Relaxed structures: amorphous Ni53Pt29Cu9P9

A learned potential made each cell by melting and quenching, and DFT then relaxed it at 0 K.

A cell of the glass, with its volume free (9 Cu, 53 Ni, 9 P and 29 Pt atoms), relaxed in r2SCAN:
100
Lattice="10.7386 0 0 0 10.7386 0 0 0 10.7386" pbc="T T T"
Pt 0.525 7.016 0.121
Pt 9.302 8.916 0.145
Ni 6.09 3.755 0.192
Ni 10.341 4.492 0.423
P 7.611 2.113 0.597
Ni 3.24 9.579 0.557
Cu 1.692 0.908 1.099
Ni 6.937 8.534 1.133
Pt 8.82 6.524 1.225
P 3.921 0.751 1.309
Ni 9.749 1.945 1.348
P 5.234 5.466 1.448
Ni 2.522 6.049 1.435
Ni 4.535 7.596 1.519
Ni 1.005 9.146 1.48
Ni 7.798 0.052 1.606
Ni 8.164 4.105 1.581
Ni 5.683 1.834 1.822
P 10.146 10.589 1.769
Ni 3.664 4.032 1.912
Pt 1.222 3.407 2.112
Ni 5.253 9.995 2.357
P 10.005 4.725 2.586
Ni 6.724 6.578 2.606
Ni 0.311 6.636 2.699
Ni 9.54 8.71 2.676
Ni 7.771 2.192 2.916
Ni 2.813 10.228 2.941
Pt 6.047 4.13 3.121
Pt 2.516 7.789 3.146
Ni 0.671 0.995 3.216
Pt 3.404 1.973 3.302
Ni 4.318 5.997 3.385
P 6.681 0.378 3.618
Ni 9.051 0.261 3.705
Ni 9.976 2.799 3.741
Pt 7.246 8.842 3.696
Ni 2.086 5.235 3.815
Ni 0.691 9.476 4.005
Ni 8.278 4.521 4.12
Cu 8.954 6.843 4.065
Cu 4.838 8.217 4.122
Ni 5.7 2.124 4.482
Ni 10.612 4.976 4.649
Pt 4.65 10.655 4.907
Pt 1.47 2.812 4.98
Ni 2.064 0.431 5.094
Pt 3.971 4.14 5.113
Pt 6.566 6.556 5.148
Pt 8.175 2.235 5.337
Pt 0.921 7.218 5.313
Ni 2.798 8.972 5.324
Pt 9.344 9.045 5.422
Cu 10.446 0.803 5.602
Ni 3.528 6.636 5.714
Ni 7.27 10.585 5.729
Ni 6.44 4.061 5.811
Ni 3.695 1.919 6.152
Ni 10.21 3.186 6.446
Pt 9.001 5.773 6.442
Pt 1.513 4.867 6.578
P 5.149 5.586 6.715
Cu 4.937 8.91 6.659
Ni 0.803 9.52 6.681
Ni 6.202 1.78 6.819
Cu 7.302 8.31 6.892
P 10.217 7.592 7.112
Ni 2.858 10.556 7.195
Ni 2.714 8.082 7.529
Pt 8.744 1.089 7.647
Pt 8 3.608 7.761
Cu 0.634 1.05 7.879
Cu 2.524 2.993 8.085
Cu 3.281 5.689 8.085
Ni 6.547 10.402 8.068
Pt 6.983 6.068 8.214
Pt 9.345 9.385 8.24
Pt 5.157 3.833 8.292
Pt 4.492 1.204 8.435
Ni 0.998 6.708 8.351
Ni 4.929 7.349 8.477
Pt 10.401 4.545 8.574
Ni 3.995 9.532 8.979
Ni 9.303 6.878 9.091
Ni 6.735 2.024 9.298
Pt 1.274 9.165 9.318
Ni 7.173 8.472 9.401
Ni 2.371 0.587 9.544
Ni 9.135 2.525 9.781
Ni 8.153 0.228 9.965
Ni 8.187 4.809 10.008
Pt 0.864 2.541 10.058
Pt 1.933 4.906 10.077
Ni 3.002 7.397 10.055
Ni 10.579 0.297 10.302
Ni 4.337 5.323 10.269
P 5.199 8.34 10.385
Pt 3.697 2.612 10.59
Pt 5.72 10.633 10.607
Ni 6.516 6.417 10.724

A cell of the glass, with its volume free (9 Cu, 53 Ni, 9 P and 29 Pt atoms), relaxed in r2SCAN:
100
Lattice="10.7355 0 0 0 10.7355 0 0 0 10.7355" pbc="T T T"
Ni 7.521 5.182 0.116
Pt 1.819 7.445 0.125
Pt 0.124 1.2 0.373
Pt 9.782 3.705 0.484
Ni 3.275 5.318 0.542
Ni 1.459 9.843 0.492
Cu 7.84 7.685 0.552
Ni 10.224 8.155 0.676
Pt 3.961 2.795 0.788
Ni 8.358 1.263 1.002
Pt 5.878 0.855 1.066
Pt 5.504 6.582 1.104
Cu 3.521 10.717 1.168
Cu 1.423 3.243 1.33
P 5.755 4.299 1.345
Pt 9.186 6.056 1.83
Ni 10.037 10.236 1.832
Ni 7.553 9.859 1.939
Pt 1.196 5.754 2.008
Ni 3.348 7.235 2.224
Pt 7.711 3.509 2.259
Pt 5.122 9.041 2.305
Ni 1.108 8.388 2.468
Pt 1.513 0.237 2.825
Ni 9.834 1.674 2.819
P 3.012 2.156 2.84
Ni 3.137 4.432 2.942
Ni 6.957 7.413 3.021
Ni 5.237 2.954 3.086
Pt 9.231 8.407 3.204
Ni 7.054 1.301 3.331
Pt 10.215 4.062 3.257
Ni 5.506 5.35 3.423
P 8.732 0.011 3.65
Pt 4.488 0.56 3.649
Ni 3.042 9.171 3.831
Ni 1.207 2.444 3.989
Ni 8.059 5.365 3.969
Cu 10.585 6.534 4.012
Ni 2.24 6.953 4.223
Ni 6.6 9.852 4.261
Ni 4.775 7.551 4.436
Cu 8.434 2.959 4.763
Ni 3.377 2.929 4.944
Pt 1.425 4.732 4.928
Pt 0.73 9.078 4.946
P 6.644 6.596 5.047
P 5.378 3.857 5.079
Ni 2.389 0.562 5.239
Ni 3.845 5.399 5.243
Pt 10.351 0.944 5.262
Ni 8.774 7.168 5.416
Ni 8.865 9.577 5.447
Ni 5.509 1.778 5.645
Ni 7.678 0.885 5.662
Ni 9.713 4.853 5.732
Ni 4.535 9.728 5.711
Ni 7.131 4.655 6.131
Ni 0.492 6.766 6.287
Pt 6.764 8.495 6.351
Ni 1.173 2.853 6.499
Pt 3.042 7.694 6.481
Ni 5.316 6.401 6.853
Cu 9.531 2.695 6.998
Cu 2.371 5.214 7.182
P 1.167 8.904 7.191
Pt 3.381 1.884 7.261
Ni 4.921 3.992 7.287
Ni 9.797 8.509 7.298
Ni 6.126 0.02 7.418
Pt 1.024 0.483 7.519
P 3.964 10.495 7.602
Pt 8.901 0.142 7.706
Pt 7.083 2.405 7.683
Pt 8.578 6.277 7.718
Ni 0.044 4.962 7.836
Ni 4.896 8.619 8.141
P 6.766 4.763 8.33
Ni 0.824 7.216 8.622
Ni 7.555 8.959 8.648
Ni 8.718 4.065 8.938
Ni 2.546 9.294 8.851
Pt 0.499 2.86 8.996
Pt 3.56 6.511 8.983
Pt 3.01 3.79 9.139
Ni 5.054 2.169 9.211
Pt 6.294 6.883 9.233
Ni 0.107 9.709 9.321
P 9.402 8.081 9.393
Ni 9.064 1.79 9.504
Ni 7.013 0.586 9.563
Ni 4.632 10.635 9.629
Pt 2.448 1.132 9.843
Ni 5.262 4.585 9.898
Ni 9.715 6.073 10.049
Ni 1.114 5.099 10.119
Ni 6.987 2.864 10.506
Ni 8.754 9.98 10.484
Cu 4.04 8.473 10.703
Cu 6.254 9.257 10.659

A cell of the glass, with its volume free (9 Cu, 53 Ni, 9 P and 29 Pt atoms), relaxed in r2SCAN:
100
Lattice="10.741 0 0 0 10.741 0 0 0 10.741" pbc="T T T"
Pt 4.839 4.465 0.011
Pt 4.82 1.706 0.08
Ni 6.471 10.617 0.133
Cu 2.29 3.709 0.21
Ni 1.209 6.982 0.219
Pt 10.577 2.656 0.403
Ni 6.407 8.204 0.411
Cu 1.864 9.461 0.422
Ni 3.599 7.676 0.477
Ni 2.135 1.332 0.609
Ni 9.175 4.819 0.788
Ni 10.367 8.864 1.13
Pt 4.25 10.134 1.344
Ni 5.453 6.361 1.539
Pt 7.131 1.799 1.645
Ni 0.638 4.797 1.713
Ni 10.232 0.637 1.842
Ni 3 5.653 1.768
Pt 8.255 7.195 1.811
Pt 6.939 4.391 1.948
P 10.554 6.806 1.852
Pt 8.086 9.959 1.952
Pt 3.827 3.037 2.232
Ni 1.167 2.548 2.489
P 3.975 7.592 2.534
Ni 1.685 8.061 2.477
Ni 9.342 2.85 2.554
Pt 1.793 0.006 2.713
Pt 6.076 8.453 3.007
P 3.869 0.946 3.133
P 2.135 4.362 3.323
Ni 5.952 0.221 3.381
Pt 9.17 5.15 3.409
Cu 4.803 5.037 3.562
Pt 10.221 9.512 3.561
Ni 8.318 0.971 3.742
Ni 0.73 6.138 3.748
Pt 6.107 2.75 3.934
Cu 6.95 6.232 3.907
Ni 3.035 6.686 4.22
Pt 3.59 9.235 4.152
Pt 10.644 1.355 4.349
Ni 2.557 2.397 4.53
Ni 0.269 3.812 4.535
Ni 7.926 9.459 4.56
Ni 9.398 7.449 4.746
Ni 8.488 3.093 4.892
Pt 1.206 8.252 5.137
Ni 4.363 0.815 5.212
Ni 1.776 0.059 5.312
Ni 2.386 4.75 5.447
Ni 5.718 9.433 5.416
Pt 6.94 1.036 5.809
Pt 6.038 4.65 5.822
P 4.336 6.13 5.809
Pt 8.549 5.438 6.018
Cu 7.147 7.515 5.961
Ni 0.25 5.935 6.138
Ni 9.91 9.653 6.069
Cu 9.353 1.281 6.505
Ni 1.058 2.198 6.465
P 3.203 3.088 6.543
Ni 3.096 9.397 6.684
Ni 10.107 3.747 6.81
Ni 2.464 6.731 6.888
Ni 7.624 9.654 6.977
Ni 5.255 2.521 7.107
Ni 3.062 1.114 7.19
Ni 7.698 3.215 7.223
Pt 4.923 7.762 7.225
Ni 9.416 7.578 7.286
P 0.717 8.384 7.339
Ni 4.108 4.906 7.597
Pt 5.192 10.61 7.583
Pt 0.892 10.665 7.737
Pt 1.571 4.331 7.876
Ni 6.391 4.902 8.448
Ni 0.554 6.556 8.544
Cu 9.243 10.512 8.491
Ni 7.199 1.222 8.556
Pt 8.925 5.12 8.701
Pt 7.361 7.459 8.685
Pt 9.549 2.355 8.77
Cu 3.525 2.898 8.974
Pt 2.61 8.184 8.973
P 6.902 9.707 9.009
Ni 1.27 2.092 9.083
P 5.932 2.919 9.177
Pt 3.09 0.149 9.428
Ni 0.073 8.78 9.426
Cu 5.009 6.669 9.528
Ni 4.857 9.144 9.647
Ni 2.766 5.7 9.671
Ni 0.338 4.793 10.008
Ni 0.196 0.253 10.275
Ni 7.717 3.275 10.318
Ni 9.57 6.929 10.314
Ni 8.544 9.137 10.337
Ni 7.172 5.832 10.591
Ni 8.678 0.903 10.695

A cell of the glass, with its volume free (9 Cu, 53 Ni, 9 P and 29 Pt atoms), relaxed in r2SCAN:
100
Lattice="10.7374 0 0 0 10.7374 0 0 0 10.7374" pbc="T T T"
P 1.207 7.555 0.107
Ni 7.428 4.888 0.236
Ni 2.702 5.96 0.281
Ni 2.263 0.736 0.394
Ni 2.76 3.308 0.361
Cu 4.878 1.869 0.495
Cu 0.585 4.671 0.611
Ni 9.232 10.676 0.73
Pt 5.165 8.617 0.953
Ni 6.424 0.132 1.315
Pt 4.985 4.296 1.41
P 4.007 10.524 1.429
Ni 2.202 9.039 1.488
Pt 9.199 3.497 1.596
P 0.535 10.601 1.721
Ni 10.433 8.559 1.805
P 8.043 1.495 1.913
Pt 9.144 6.195 1.892
Ni 6.493 6.587 1.912
Pt 7.913 8.766 1.854
Pt 1.007 2.447 2.112
Ni 1.331 6.732 2.104
Ni 2.505 4.62 2.307
Pt 3.972 6.695 2.498
Ni 3.536 2.422 2.559
Ni 2.328 0.403 2.818
Pt 6.014 2.302 2.846
Ni 7.154 4.523 2.757
Ni 9.767 0.687 3.044
Ni 0.262 4.725 3.104
Ni 4.697 0.287 3.374
Ni 5.894 8.516 3.498
Ni 3.434 9.027 3.555
Ni 1.032 9.308 3.701
Ni 4.478 4.404 3.818
Ni 8.044 7.22 3.914
Pt 7.228 10.705 3.901
Ni 8.211 2.45 3.964
Pt 10.593 7.051 4.064
Cu 9.304 9.306 4.166
Ni 8.854 4.937 4.285
Ni 6.034 6.165 4.316
Pt 2.292 3.495 4.53
Cu 2.257 6.114 4.477
Pt 10.565 2.634 4.55
P 4.339 7.433 4.712
Ni 4.438 2.179 4.96
Pt 2.706 0.162 5.23
Pt 6.48 3.859 5.218
Ni 5.065 9.823 5.42
Ni 9.293 0.755 5.603
Ni 0.096 4.883 5.565
Ni 7.21 8.724 5.574
Ni 4.278 5.539 5.919
Ni 2.811 8.412 5.86
P 0.726 1.152 6.076
Ni 9.25 7.66 6.072
Pt 0.276 9.632 6.118
Pt 6.904 1.319 6.192
Ni 8.77 3.402 6.174
Ni 7.541 5.902 6.152
Pt 0.869 7.003 6.569
Ni 5.356 7.722 6.61
Ni 2.482 2.237 6.725
Cu 4.499 0.858 7.004
Pt 2.137 4.663 6.984
Ni 0.115 3.002 7.209
Ni 8.6 9.943 7.216
Pt 4.85 3.381 7.274
Ni 9.571 5.56 7.502
Ni 6.234 9.918 7.526
Ni 3.854 9.487 7.722
Cu 5.676 5.749 7.985
Pt 3.327 6.925 7.987
Pt 7.622 7.625 7.989
Ni 1.593 8.871 8.14
Pt 8.923 1.641 8.216
Pt 7.519 4.047 8.201
Ni 0.675 0.655 8.311
Ni 10.077 8.385 8.361
Pt 6.234 1.425 8.849
Pt 3.364 1.935 9.069
Cu 3.46 4.63 9.139
Pt 0.882 6.015 9.094
Cu 5.385 8.251 9.076
P 2.537 10.503 9.146
Ni 1.307 3.433 9.163
P 9.474 10.338 9.223
P 8.528 5.91 9.372
Ni 9.662 4.065 9.614
Cu 5.589 3.698 9.78
Pt 7.323 9.809 9.88
Ni 3.062 8.434 10.03
Ni 4.611 10.499 9.975
Ni 0.572 9.69 10.31
Pt 5.084 6.205 10.414
Pt 10.607 1.888 10.461
Ni 9.813 7.356 10.485
Ni 7.835 2.267 10.576
Ni 7.389 7.335 10.553

A cell of the glass, with its volume free (9 Cu, 53 Ni, 9 P and 29 Pt atoms), relaxed in r2SCAN:
100
Lattice="10.7325 0 0 0 10.7325 0 0 0 10.7325" pbc="T T T"
Pt 7.423 7.954 0.087
Pt 0.137 7.942 0.24
Pt 9.167 10.074 0.459
Ni 1.211 10.208 0.531
Ni 5.395 2.334 0.61
Pt 7.254 4.171 0.619
Ni 5.62 6.236 0.747
Ni 8.178 1.718 0.819
Ni 9.72 3.713 1.082
Ni 3.356 9.439 1.145
Ni 1.321 3.134 1.152
Ni 8.993 6.141 1.152
Ni 6.647 10.371 1.161
Pt 3.257 5.048 1.345
Ni 0.778 5.634 1.289
Pt 2.975 1.229 1.471
P 3.896 7.373 1.621
Pt 0.11 1.059 2.242
Ni 1.798 7.811 2.177
Ni 5.716 8.369 2.168
Ni 10.545 9.211 2.536
Pt 5.427 3.95 2.56
Ni 7.07 5.933 2.745
Pt 8.178 8.241 2.659
Ni 8.664 0.049 2.929
Pt 6.569 1.551 2.897
P 2.669 3.468 2.95
P 8.912 4.766 2.897
Ni 1.939 10.184 2.877
Ni 4.673 10.552 2.859
Ni 9.01 2.459 3.146
Ni 4.682 6.232 3.294
Pt 10.432 6.756 3.284
Pt 0.39 3.913 3.36
Ni 4.066 2.005 3.606
Ni 3.711 8.468 3.62
Cu 2.121 5.903 3.74
Ni 6.696 9.852 3.968
Ni 1.623 1.776 4.116
Pt 7.361 3.829 4.408
Ni 6.333 7.563 4.457
Cu 1.385 8.459 4.511
Ni 3.874 4.288 4.602
Ni 0.092 10.587 4.64
P 8.785 9.92 4.933
Pt 2.915 10.491 5.039
Ni 7.909 1.269 5.107
Ni 9.54 5.024 5.09
Pt 8.806 7.639 5.246
Pt 5.394 0.766 5.343
Ni 5.817 5.522 5.477
Pt 10.273 2.281 5.553
Cu 1.511 4.072 5.631
Pt 3.675 6.794 5.594
Ni 4.891 8.991 5.707
Pt 0.732 6.542 5.95
Pt 3.183 2.256 6.081
Pt 5.732 3.154 6.436
Cu 10.716 8.892 6.6
Pt 7.121 9.918 6.645
Ni 9.469 0.198 6.809
Ni 1.276 0.553 6.827
Pt 7.811 4.724 6.93
Cu 2.411 8.693 6.905
Ni 3.571 4.593 7.014
Pt 6.868 7.321 7.103
Ni 8.294 2.314 7.252
Pt 10.35 4.271 7.484
Ni 9.398 6.641 7.527
Pt 3.739 0.082 7.564
P 1.706 5.435 7.692
Ni 6.225 1.086 7.964
Ni 5.598 5.271 7.959
Ni 1.91 3.183 8.134
Ni 4.99 8.761 8.076
Ni 10.59 1.847 8.197
Ni 8.756 8.901 8.275
Cu 4.296 2.55 8.472
Pt 3.486 6.793 8.452
Ni 0.878 7.351 8.547
Pt 0.168 10.052 8.895
Cu 6.657 3.273 8.985
Ni 8.585 0.728 9.092
P 5.845 6.943 9.249
Ni 6.728 9.82 9.319
Cu 2.054 0.984 9.359
Ni 7.751 5.666 9.354
Ni 2.655 9.242 9.362
Ni 9.012 3.23 9.548
P 9.251 7.272 9.568
P 0.535 3.33 9.84
Ni 1.998 5.036 9.815
Ni 10.279 5.376 9.879
Pt 4.46 0.255 10.149
P 6.673 1.085 10.119
Cu 4.79 4.491 10.063
Ni 3.088 2.907 10.411
Ni 4.851 8.395 10.457
Ni 10.523 1.459 10.566
Ni 2.523 7.228 10.71
